Relaxed structures from a DFT study of the reaction O-SiH(NMe2)2* + N2O → O-Si(NMe2)2(OH)* + N2 (oxidant's insertion; following O-H* + SiH(NMe2)3 → O-SiH(NMe2)2* + HNMe2; the grafted Si is bonded to one O of the surface) on α-cristobalite SiO2(101) with 4.9 single silanols per nm²

They can include metastable forms and reference structures, such as a clean host or a free molecule. Learned potentials proposed many of the starting structures, and made any amorphous part.

A slab (C4H28N2O65Si33), relaxed in r2SCAN+rVV10 with the first 40 atoms held:
132
Lattice="12.8567 0 0 -2.0524 12.6918 0 0 0 27.5" pbc="T T F"
H 7.08 2.814 6
H 3.353 5.987 6
H -0.375 9.16 6
H 8.755 12.333 6
H 1.73 0.184 6.474
H 10.859 3.357 6.474
H 7.132 6.53 6.474
H 3.405 9.703 6.474
O 5.86 1.102 7.332
O 2.133 4.275 7.332
O 11.262 7.448 7.332
O 7.535 10.621 7.332
Si 6.589 2.542 7.355
Si 2.862 5.715 7.355
Si -0.866 8.888 7.355
Si 8.264 12.061 7.355
Si 2.254 0.295 7.843
O 9.267 0.518 7.773
Si 11.383 3.467 7.843
O 5.539 3.691 7.773
Si 7.656 6.64 7.843
O 1.812 6.864 7.773
Si 3.929 9.813 7.843
O 10.941 10.037 7.773
O 0 2.816 7.898
O 9.129 5.989 7.898
O 5.402 9.162 7.898
O 1.675 12.335 7.898
Si 5.232 0.017 8.345
O 2.383 1.84 8.29
Si 1.505 3.19 8.345
O 11.512 5.013 8.29
Si 10.634 6.363 8.345
O 7.785 8.186 8.29
Si 6.907 9.536 8.345
O 4.058 11.358 8.29
O 7.806 2.577 8.414
O 4.078 5.75 8.414
O 0.351 8.923 8.414
O 9.481 12.096 8.414
Si 9.109 1.722 8.848
Si 10.778 11.238 8.85
O 10.409 2.678 8.863
Si 5.377 4.893 8.857
O 6.68 5.848 8.863
Si 1.645 8.065 8.851
O 2.954 9.014 8.867
O -0.773 12.189 8.865
O 5.265 0.637 9.832
O 1.545 3.831 9.823
O 10.689 7.012 9.815
O 6.902 10.133 9.852
O 1.402 7.498 10.343
O 10.546 10.671 10.343
O 8.943 1.157 10.351
O 5.191 4.331 10.362
O 0.143 2.116 11.221
O 9.197 5.348 11.186
Si 10.004 6.752 11.242
Si 4.62 0.369 11.283
Si 0.893 3.551 11.266
Si 6.3 9.917 11.335
O 1.803 11.634 11.268
O 5.489 8.517 11.386
O 3.583 1.563 11.615
O -0.154 4.728 11.614
O 8.994 7.963 11.564
O 5.317 11.147 11.7
Si 9.445 1.397 11.872
Si 5.668 4.517 11.901
Si 1.914 7.648 11.869
Si 11.083 10.838 11.86
O 3.383 7.001 12.002
O -0.302 10.199 11.985
O 10.906 0.766 12.126
O 7.153 3.921 12.119
O 9.564 2.966 12.239
Si 8.696 4.322 12.341
O 5.76 6.072 12.329
O 2.052 9.197 12.32
O -1.639 12.396 12.275
O 5.787 0.419 12.4
Si 12.463 1.097 12.368
O 2.053 3.571 12.394
O 11.155 6.733 12.378
Si 4.883 7.428 12.424
O 7.486 9.915 12.436
Si 1.218 10.587 12.366
Si -0.391 5.862 12.747
O 8.388 0.655 12.835
Si 3.367 2.694 12.754
O 4.641 3.687 12.839
O 0.886 6.85 12.834
Si 8.811 9.039 12.763
O 10.067 10.056 12.842
Si 5.091 12.321 12.792
O -0.164 1.795 13.826
O 8.911 5.04 13.794
O 1.343 11.278 13.828
O 4.821 8.009 13.932
H 9.817 5.02 14.134
H 8.638 7.289 14.137
H 0.744 1.76 14.16
O 3.024 1.968 14.174
O -0.751 5.144 14.165
O 8.625 8.254 14.169
H 3.361 1.071 14.294
H -0.42 4.249 14.297
O 4.933 11.729 14.269
H 5.491 8.577 14.391
H 1.902 10.781 14.462
H 3.44 9.074 14.74
H 7.29 11.139 15.068
O 3.205 9.867 15.255
Si 4.498 10.839 15.545
N 5.854 9.782 15.812
H 7.952 9.743 15.923
C 7.145 10.475 15.92
H 7.162 0.842 16.033
H 6.497 8.056 16.824
H 4.745 8.298 16.823
H 7.21 11.069 16.843
N 4.019 11.901 16.773
C 6.538 0.578 16.886
H 5.694 1.277 16.917
C 5.706 8.807 16.898
H 7.128 0.724 17.8
H 2.865 10.451 17.762
H 5.776 9.278 17.888
C 3.194 11.481 17.891
H 2.299 12.111 17.971
H 3.738 11.556 18.841

A slab (C4H28N2O65Si33), relaxed in r2SCAN+rVV10 with the first 40 atoms held:
132
Lattice="12.8567 0 0 -2.0524 12.6918 0 0 0 27.5" pbc="T T F"
H 7.08 2.814 6
H 3.353 5.987 6
H -0.375 9.16 6
H 8.755 12.333 6
H 1.73 0.184 6.474
H 10.859 3.357 6.474
H 7.132 6.53 6.474
H 3.405 9.703 6.474
O 5.86 1.102 7.332
O 2.133 4.275 7.332
O 11.262 7.448 7.332
O 7.535 10.621 7.332
Si 6.589 2.542 7.355
Si 2.862 5.715 7.355
Si -0.866 8.888 7.355
Si 8.264 12.061 7.355
Si 2.254 0.295 7.843
O 9.267 0.518 7.773
Si 11.383 3.467 7.843
O 5.539 3.691 7.773
Si 7.656 6.64 7.843
O 1.812 6.864 7.773
Si 3.929 9.813 7.843
O 10.941 10.037 7.773
O 0 2.816 7.898
O 9.129 5.989 7.898
O 5.402 9.162 7.898
O 1.675 12.335 7.898
Si 5.232 0.017 8.345
O 2.383 1.84 8.29
Si 1.505 3.19 8.345
O 11.512 5.013 8.29
Si 10.634 6.363 8.345
O 7.785 8.186 8.29
Si 6.907 9.536 8.345
O 4.058 11.358 8.29
O 7.806 2.577 8.414
O 4.078 5.75 8.414
O 0.351 8.923 8.414
O 9.481 12.096 8.414
Si 9.106 1.72 8.851
O 10.407 2.677 8.863
Si 5.377 4.888 8.852
O 6.678 5.847 8.865
Si 1.654 8.069 8.862
O 2.956 9.021 8.862
Si 10.775 11.238 8.85
O -0.775 12.189 8.865
O 5.276 0.67 9.813
O 1.524 3.825 9.828
O 10.66 7.004 9.824
O 6.898 10.166 9.83
O 5.182 4.281 10.338
O 10.529 10.672 10.342
O 8.925 1.151 10.351
O 1.501 7.541 10.388
Si 4.57 0.415 11.235
O 9.146 5.381 11.231
O 1.732 11.693 11.171
O 0.037 2.192 11.252
Si 0.851 3.594 11.272
Si 9.963 6.779 11.255
O 5.444 8.557 11.327
Si 6.24 9.97 11.286
O 3.541 1.625 11.53
O -0.139 4.828 11.6
O 8.964 8.007 11.57
O 5.242 11.196 11.604
Si 9.38 1.393 11.886
Si 5.63 4.503 11.878
Si 1.914 7.777 11.942
Si 11.036 10.879 11.865
O -0.348 10.26 12.028
O 10.841 0.773 12.173
O 9.509 2.966 12.234
O 7.111 3.926 12.155
O 5.717 6.078 12.204
O -1.698 12.445 12.247
O 3.377 7.18 12.282
O 2.007 9.338 12.35
O 5.711 0.449 12.381
Si 12.394 1.138 12.386
O 2.004 3.583 12.409
Si 8.655 4.328 12.368
O 11.111 6.776 12.396
Si 4.951 7.476 12.432
O 7.425 9.998 12.386
Si 1.166 10.726 12.355
Si 3.325 2.696 12.727
Si -0.404 5.942 12.746
Si 8.729 9.114 12.731
O 8.301 0.652 12.832
O 4.586 3.71 12.829
O 10.012 10.092 12.846
Si 5.001 12.316 12.75
O 0.837 6.974 12.851
O 1.287 11.55 13.735
O 8.889 5.007 13.834
O -0.21 1.806 13.853
O 5.319 8.03 13.927
H 3.202 0.929 14.073
O 3.027 1.885 14.107
H 6.277 8.115 14.083
O 8.347 8.354 14.124
H 0.702 1.761 14.173
H 9.799 4.969 14.162
O -0.74 5.207 14.162
O 4.781 11.597 14.161
H -0.367 4.331 14.305
H 8.734 7.485 14.28
H 1.944 11.256 14.483
H 2.997 8.862 14.888
H 6.799 1.292 15.211
H 1.356 9.198 15.444
H 5.201 9.118 15.606
C 2.415 9.335 15.68
Si 4.442 11.2 15.693
N 2.724 10.771 15.754
O 5.298 9.902 16.162
C 6.878 1.199 16.294
H 7.815 1.678 16.601
H 2.632 8.825 16.624
H 0.855 11.288 16.561
H 6.051 1.766 16.742
N 4.804 12.501 16.704
C 1.915 11.419 16.795
H 2.132 12.486 16.828
H 2.102 10.992 17.788
C 4.923 12.322 18.138
H 4.912 11.262 18.394
H 7.92 0.05 18.503
H 6.158 0.128 18.677

A slab (C4H28N2O65Si33), relaxed in r2SCAN+rVV10 with the first 40 atoms held:
132
Lattice="12.8567 0 0 -2.0524 12.6918 0 0 0 27.5" pbc="T T F"
H 7.08 2.814 6
H 3.353 5.987 6
H -0.375 9.16 6
H 8.755 12.333 6
H 1.73 0.184 6.474
H 10.859 3.357 6.474
H 7.132 6.53 6.474
H 3.405 9.703 6.474
O 5.86 1.102 7.332
O 2.133 4.275 7.332
O 11.262 7.448 7.332
O 7.535 10.621 7.332
Si 6.589 2.542 7.355
Si 2.862 5.715 7.355
Si -0.866 8.888 7.355
Si 8.264 12.061 7.355
Si 2.254 0.294 7.843
O 9.266 0.518 7.774
Si 11.383 3.467 7.843
O 5.539 3.691 7.774
Si 7.656 6.64 7.843
O 1.812 6.864 7.774
Si 3.929 9.813 7.843
O 10.942 10.037 7.774
O 0 2.816 7.898
O 9.129 5.989 7.898
O 5.402 9.162 7.898
O 1.675 12.335 7.898
Si 5.232 0.017 8.345
O 2.383 1.84 8.29
Si 1.505 3.19 8.345
O 11.512 5.013 8.29
Si 10.634 6.363 8.345
O 7.785 8.186 8.29
Si 6.907 9.536 8.345
O 4.058 11.358 8.29
O 7.806 2.577 8.414
O 4.078 5.75 8.414
O 0.351 8.923 8.414
O 9.48 12.096 8.414
Si 9.11 1.723 8.844
Si 1.642 8.063 8.847
O 10.408 2.68 8.862
Si 5.377 4.89 8.855
O 6.677 5.851 8.863
O 2.954 9.01 8.868
Si 10.783 11.237 8.854
O -0.774 12.196 8.864
O 5.269 0.639 9.832
O 1.56 3.847 9.815
O 10.645 7.032 9.817
O 6.885 10.13 9.849
O 8.959 1.144 10.342
O 5.213 4.285 10.345
O 1.351 7.488 10.324
O 10.62 10.668 10.36
O 0.165 2.135 11.206
O 9.208 5.392 11.242
Si 4.653 0.383 11.297
Si 0.915 3.568 11.259
Si 10.023 6.788 11.28
Si 6.314 9.963 11.349
O 1.88 11.629 11.321
O 5.541 8.559 11.513
O 3.594 1.559 11.628
O -0.137 4.737 11.612
O 9.026 7.988 11.696
O 5.327 11.198 11.69
Si 9.491 1.409 11.847
O 3.427 6.943 11.792
Si 1.961 7.609 11.815
Si 5.709 4.493 11.876
Si -1.687 10.868 11.875
O 10.947 0.762 12.101
O 7.191 3.891 12.11
O -0.22 10.238 12.075
O 9.626 2.981 12.181
O 5.81 6.057 12.244
O 2.132 9.154 12.263
O -1.572 12.432 12.259
O 5.829 0.482 12.403
Si 12.498 1.114 12.353
O 2.078 3.587 12.384
Si 8.726 4.312 12.354
O 11.219 6.77 12.371
Si 4.87 7.368 12.394
O 7.557 10.068 12.383
Si 1.332 10.549 12.407
Si 3.389 2.711 12.749
Si -0.344 5.877 12.743
O 8.434 0.697 12.832
O 4.675 3.684 12.829
O 0.964 6.825 12.827
Si 8.833 9.165 12.79
Si 5.129 12.374 12.784
O 10.141 10.107 12.865
O -0.145 1.811 13.815
O 8.937 4.951 13.839
O 4.636 7.751 13.929
O 1.532 11.164 13.896
H 0.762 1.784 14.149
O 3.03 2.007 14.179
H 9.851 4.96 14.157
O -0.719 5.172 14.165
H 3.42 1.142 14.343
H -0.372 4.285 14.313
O 8.487 8.562 14.268
O 4.967 11.782 14.259
H 8.625 7.621 14.411
H 5.175 8.39 14.44
H 2.26 10.833 14.46
H 6.777 9.515 15.234
H 8.57 0.722 15.419
O 5.829 9.533 15.426
Si 5.044 10.968 15.651
H 3.618 8.434 16.052
N 3.44 10.534 16.109
H 1.99 9.037 16.356
H 2.947 12.566 16.393
C 8.657 0.459 16.471
C 3.051 9.203 16.568
H 1.6 11.435 16.6
H 9.718 0.282 16.693
C 2.669 11.584 16.779
N 5.797 11.985 16.776
H 8.332 1.32 17.068
H 3.196 9.088 17.651
H 2.837 11.586 17.864
C 5.864 11.579 18.166
H 5.226 10.709 18.343
H 6.885 11.31 18.465
H 5.523 12.386 18.826

A slab (C4H28N2O65Si33), relaxed in r2SCAN+rVV10 with the first 40 atoms held:
132
Lattice="12.8567 0 0 -2.0524 12.6918 0 0 0 27.5" pbc="T T F"
H 7.08 2.814 6
H 3.353 5.987 6
H -0.375 9.16 6
H 8.755 12.333 6
H 1.73 0.184 6.474
H 10.859 3.357 6.474
H 7.132 6.53 6.474
H 3.405 9.703 6.474
O 5.86 1.102 7.332
O 2.133 4.275 7.332
O 11.262 7.448 7.332
O 7.535 10.621 7.332
Si 6.589 2.542 7.355
Si 2.862 5.715 7.355
Si -0.866 8.888 7.355
Si 8.264 12.061 7.355
Si 2.254 0.294 7.843
O 9.266 0.518 7.774
Si 11.383 3.467 7.843
O 5.539 3.691 7.774
Si 7.656 6.64 7.843
O 1.812 6.864 7.774
Si 3.929 9.813 7.843
O 10.942 10.037 7.774
O 0 2.816 7.898
O 9.129 5.989 7.898
O 5.402 9.162 7.898
O 1.675 12.335 7.898
Si 5.232 0.017 8.345
O 2.383 1.84 8.29
Si 1.505 3.19 8.345
O 11.512 5.013 8.29
Si 10.634 6.363 8.345
O 7.785 8.186 8.29
Si 6.907 9.536 8.345
O 4.058 11.358 8.29
O 7.806 2.577 8.414
O 4.078 5.75 8.414
O 0.351 8.923 8.414
O 9.48 12.096 8.414
Si 9.109 1.722 8.848
Si 1.644 8.065 8.849
Si 10.778 11.238 8.848
O 10.409 2.678 8.863
Si 5.377 4.893 8.858
O 6.681 5.846 8.864
O 2.954 9.013 8.867
O -0.773 12.19 8.865
O 5.279 0.627 9.837
O 1.558 3.83 9.824
O 10.662 7.008 9.822
O 6.926 10.13 9.847
O 8.941 1.15 10.347
O 1.379 7.504 10.34
O 10.551 10.671 10.34
O 5.187 4.342 10.368
O 0.145 2.113 11.204
O 9.212 5.342 11.227
Si 4.642 0.35 11.289
Si 0.907 3.54 11.265
Si 10.011 6.75 11.27
O 5.488 8.503 11.347
Si 6.311 9.898 11.321
O 1.824 11.616 11.27
O 3.606 1.545 11.619
O -0.134 4.718 11.62
O 9.004 7.951 11.638
O 5.322 11.135 11.654
Si 9.452 1.38 11.866
Si 5.673 4.515 11.906
O 3.389 6.989 11.94
Si 1.918 7.637 11.856
Si 11.099 10.846 11.851
O -0.29 10.19 11.97
O 10.917 0.75 12.105
O 7.153 3.907 12.108
O 9.565 2.945 12.24
O 2.068 9.182 12.326
O -1.607 12.404 12.258
O 5.802 0.387 12.417
Si 12.47 1.091 12.351
O 2.063 3.538 12.399
Si 8.694 4.3 12.36
O 5.761 6.067 12.355
O 11.185 6.726 12.381
Si 4.88 7.421 12.395
O 7.486 9.907 12.428
Si 1.229 10.568 12.359
O 8.399 0.629 12.83
Si 3.385 2.675 12.756
O 4.649 3.678 12.844
Si -0.369 5.85 12.755
O 0.912 6.836 12.84
Si 8.825 9.073 12.799
O 10.079 10.091 12.843
Si 5.114 12.281 12.773
O -0.167 1.793 13.811
O 8.863 4.973 13.833
O 1.33 11.258 13.825
O 4.928 7.997 13.91
H 4.357 8.739 14.149
H 0.734 1.74 14.157
O 3.068 1.938 14.179
O -0.709 5.131 14.177
H 9.767 5.059 14.163
O 4.993 11.591 14.214
H 3.427 1.046 14.281
H -0.432 4.213 14.271
H 8.332 7.512 14.313
O 8.718 8.391 14.263
H 1.898 10.799 14.47
H 6.958 1.384 15.43
H 6.481 9.669 15.435
O 3.296 10.112 15.427
H 5.37 2.12 15.672
Si 4.339 11.399 15.681
N 5.467 0.064 16.118
C 6.076 1.387 16.074
H 3.18 9.519 16.174
C 6.645 10.105 16.42
H 7.6 10.643 16.389
H 3.55 0.753 16.627
N 5.552 10.996 16.786
H 1.761 11.718 16.892
C 4.283 0.008 16.955
H 6.388 1.728 17.071
H 6.742 9.285 17.14
H 4.508 0.217 18.011
C 5.71 11.611 18.087
H 6.638 12.195 18.14
H 4.876 12.281 18.296
H 5.748 10.856 18.881
